Relaxed structures: F-43m SiGe(110) on Fm-3m ThO2(110)

1 cell of SiGe(110) on 1 of ThO2(110), with [1-10] along [1-10]; the film is strained by +1.1% and +1.1% in the plane and −0.6% along its normal. The learned potential PET-MAD placed the film on the substrate, for up to three pairs of terminations. DFT then relaxed up to 6 Å on each side of the interface, with the rest of the substrate held and the rest of the film rigid, and the same atoms of each slab alone.

The interface (Ge12H2O20Si12Th10), relaxed in r2SCAN+rVV10:
56
Lattice="3.9524 0 0 0 5.5896 0 0 0 56" pbc="T T F"
O 0 1.472 6.795
O 0 4.104 6.798
Th 1.982 2.789 6.901
Th 0.002 5.585 8.572
O 1.979 1.411 8.696
O 1.977 4.168 8.697
O 3.951 1.395 10.671
Th 1.978 2.793 10.69
O 3.952 4.188 10.669
Th 0 0 12.64
O 1.976 1.397 12.64
O 1.976 4.192 12.64
O 0 1.397 14.617
Th 1.976 2.795 14.617
O 0 4.192 14.617
Th 0 0 16.593
O 1.976 1.397 16.593
O 1.976 4.192 16.593
O 0 1.397 18.569
Th 1.976 2.795 18.569
O 0 4.192 18.569
Th 0 0.002 20.539
O 1.976 1.399 20.536
O 1.976 4.189 20.557
O 0 1.445 22.432
Th 1.976 2.756 22.536
O 0 4.219 22.587
O 1.976 1.132 24.121
Th 0 0.069 24.429
O 1.976 4.183 24.843
Ge 0 2.289 26.487
Si 1.976 3.584 26.463
Ge 1.977 5.183 28.307
Si 0 0.965 28.441
Si 1.976 3.764 30.289
Ge 0 2.381 30.355
Si 0.001 0.958 32.268
Ge 1.976 5.162 32.268
Ge 0 2.367 34.212
Si 1.977 3.753 34.213
Si 0.001 0.958 36.157
Ge 1.976 5.162 36.157
Ge 0 2.367 38.101
Si 1.977 3.753 38.102
Si 0.001 0.958 40.046
Ge 1.976 5.162 40.045
Ge 0 2.367 41.99
Si 1.977 3.753 41.99
Si 0.004 0.961 43.935
Ge 1.98 5.163 43.931
Ge 0.008 2.374 45.872
Si 1.983 3.753 45.876
Si 0.008 0.947 47.786
Ge 1.984 5.196 47.772
H 0.009 1.8 49.013
H 1.985 4.326 49.04

The strained slab of F-43m SiGe(110) alone (Ge12H2Si12), relaxed in r2SCAN+rVV10:
26
Lattice="3.9524 0 0 0 5.5896 0 0 0 36" pbc="T T F"
Ge 3.947 2.123 6.58
Si 1.971 3.296 7.319
Si 3.949 0.936 8.723
Ge 1.972 5.151 8.768
Ge 3.948 2.296 10.708
Si 1.972 3.688 10.722
Si 3.949 0.901 12.671
Ge 1.971 5.105 12.671
Ge 3.948 2.31 14.615
Si 1.972 3.696 14.616
Si 3.949 0.901 16.56
Ge 1.971 5.105 16.56
Ge 3.948 2.31 18.504
Si 1.972 3.696 18.504
Si 3.949 0.901 20.449
Ge 1.971 5.105 20.448
Ge 3.948 2.31 22.393
Si 1.972 3.696 22.393
Si 3.952 0.903 24.338
Ge 1.976 5.105 24.334
Ge 0.003 2.317 26.275
Si 1.979 3.696 26.279
Si 0.004 0.89 28.189
Ge 1.98 5.138 28.175
H 0.005 1.742 29.416
H 1.98 4.269 29.443
